Relaxed structures: P-3m1 BaMg2P2(0001) on P-421m BaSe3(101)

4 cells of BaMg2P2(0001) on 1 of BaSe3(101), with [1-100] along [010]; the film is strained by −3.0% and −3.0% in the plane and +1.7% along its normal. The learned potential PET-MAD placed the film on the substrate, for up to three pairs of terminations. DFT then relaxed up to 6 Å on each side of the interface, with the rest of the substrate held and the rest of the film rigid, and the same atoms of each slab alone.

The interface (26 Ba, 24 Mg, 24 P and 42 Se atoms), relaxed in r2SCAN+rVV10:
116
Lattice="7.3075 0 0 0 8.4428 0 0 0 61.44" pbc="T T F"
Se 5.028 3.914 6.759
Ba 3.701 1.104 7.709
Se 0.079 0.675 8.114
Se 2.337 6.422 8.143
Se 5.891 7.321 8.481
Se 3.746 4.552 8.643
Ba 7.252 4.404 9.228
Se 1.395 1.34 9.982
Se 5.093 1.928 10.534
Ba 3.636 7.371 11.137
Se 7.298 7.068 11.78
Se 2.246 4.382 11.888
Se 5.91 5.188 12.215
Se 3.654 2.51 12.338
Ba 0 2.147 12.965
Se 1.397 7.607 13.615
Se 5.051 8.292 14.145
Ba 3.654 5.309 14.795
Se 0 4.946 15.422
Se 2.256 2.268 15.545
Se 5.91 3.07 15.875
Se 3.654 0.392 15.998
Ba 0 0.029 16.625
Se 1.397 5.489 17.275
Se 5.051 6.174 17.805
Ba 3.654 3.191 18.455
Se 0 2.828 19.082
Se 2.256 0.15 19.205
Se 5.91 0.952 19.535
Se 3.654 6.717 19.658
Ba 0 6.354 20.285
Se 1.397 3.371 20.935
Se 5.051 4.056 21.465
Ba 3.654 1.073 22.115
Se 0 0.711 22.742
Se 2.256 6.475 22.865
Se 5.91 7.277 23.195
Se 3.654 4.599 23.318
Ba 0 4.236 23.945
Se 1.397 1.253 24.595
Se 5.051 1.938 25.125
Ba 3.654 7.398 25.775
Se 0 7.036 26.402
Se 2.227 4.329 26.581
Se 5.92 5.146 26.807
Se 3.632 2.452 26.973
Ba 7.233 2.131 27.693
Se 1.512 7.576 28.152
Se 4.884 8.239 28.858
Ba 3.897 5.025 29.408
Se 2.076 2.359 30.492
Se 3.66 0.582 30.816
Se 5.78 2.812 30.927
Se 6.964 4.924 30.857
Ba 0.124 8.149 30.945
Se 2.871 5.738 32.333
Mg 2.225 3.384 33.239
Mg 6.108 1.887 33.536
Mg 6.379 5.705 33.465
Mg 2.592 8.037 33.679
P 0.077 8.045 34.102
P 3.737 1.689 34.356
P 3.906 5.927 34.398
P 0.119 3.735 34.591
Ba 1.323 1.623 36.497
Ba 4.947 3.743 36.519
Ba 1.319 5.882 36.491
Ba 5.036 8.015 36.457
P 6.189 1.649 38.641
P 2.535 3.76 38.641
P 6.189 5.871 38.641
P 2.535 7.981 38.641
Mg 3.753 1.648 39.419
Mg 0.1 3.759 39.419
Mg 3.753 5.87 39.419
Mg 0.1 7.98 39.419
Mg 6.192 1.648 41.283
Mg 2.538 3.759 41.283
Mg 6.192 5.87 41.283
Mg 2.538 7.98 41.283
P 3.755 1.649 42.062
P 0.101 3.76 42.062
P 3.755 5.87 42.062
P 0.101 7.981 42.062
Ba 1.318 1.649 44.203
Ba 4.972 3.76 44.203
Ba 1.318 5.871 44.203
Ba 4.972 7.981 44.203
P 6.189 1.649 46.345
P 2.535 3.76 46.345
P 6.189 5.871 46.345
P 2.535 7.981 46.345
Mg 3.753 1.648 47.123
Mg 0.1 3.759 47.123
Mg 3.753 5.87 47.123
Mg 0.1 7.98 47.123
Mg 6.192 1.648 48.987
Mg 2.538 3.759 48.987
Mg 6.192 5.87 48.987
Mg 2.538 7.98 48.987
P 3.755 1.649 49.766
P 0.101 3.76 49.766
P 3.755 5.87 49.766
P 0.101 7.981 49.766
Ba 1.317 1.651 51.892
Ba 4.971 3.762 51.892
Ba 1.317 5.872 51.892
Ba 4.971 7.983 51.892
P 6.193 1.646 54.1
P 2.539 3.757 54.1
P 6.193 5.867 54.1
P 2.539 7.978 54.1
Mg 3.759 1.646 54.713
Mg 0.105 3.757 54.713
Mg 3.759 5.867 54.713
Mg 0.105 7.978 54.713

The strained slab of P-3m1 BaMg2P2(0001) alone (12 Ba, 24 Mg and 24 P atoms), relaxed in r2SCAN+rVV10:
60
Lattice="7.3075 0 0 0 8.4428 0 0 0 34.56" pbc="T T F"
Mg 6.206 1.659 6.763
Mg 2.551 3.77 6.763
Mg 6.206 5.881 6.763
Mg 2.552 7.992 6.763
P 3.77 1.66 7.38
P 0.115 3.77 7.38
P 3.77 5.88 7.379
P 0.116 7.991 7.38
Ba 1.336 1.66 9.575
Ba 4.99 3.771 9.575
Ba 1.336 5.881 9.575
Ba 4.99 7.992 9.574
P 6.208 1.661 11.718
P 2.555 3.771 11.718
P 6.208 5.882 11.718
P 2.555 7.993 11.718
Mg 3.773 1.659 12.496
Mg 0.119 3.77 12.496
Mg 3.773 5.881 12.496
Mg 0.119 7.992 12.496
Mg 6.212 1.659 14.36
Mg 2.558 3.77 14.36
Mg 6.212 5.881 14.36
Mg 2.558 7.992 14.36
P 3.774 1.66 15.139
P 0.121 3.771 15.139
P 3.774 5.881 15.139
P 0.121 7.992 15.139
Ba 1.338 1.661 17.28
Ba 4.992 3.771 17.28
Ba 1.338 5.882 17.28
Ba 4.992 7.993 17.28
P 6.208 1.661 19.421
P 2.555 3.771 19.421
P 6.208 5.882 19.421
P 2.555 7.993 19.421
Mg 3.773 1.659 20.199
Mg 0.119 3.77 20.199
Mg 3.773 5.881 20.199
Mg 0.119 7.992 20.199
Mg 6.212 1.659 22.063
Mg 2.558 3.77 22.063
Mg 6.212 5.881 22.063
Mg 2.558 7.992 22.063
P 3.774 1.66 22.842
P 0.121 3.771 22.842
P 3.774 5.881 22.842
P 0.121 7.992 22.842
Ba 1.337 1.662 24.968
Ba 4.99 3.773 24.968
Ba 1.337 5.883 24.968
Ba 4.99 7.994 24.968
P 6.213 1.657 27.176
P 2.559 3.768 27.176
P 6.213 5.878 27.176
P 2.559 7.989 27.176
Mg 3.779 1.657 27.79
Mg 0.125 3.768 27.79
Mg 3.779 5.879 27.79
Mg 0.125 7.989 27.79
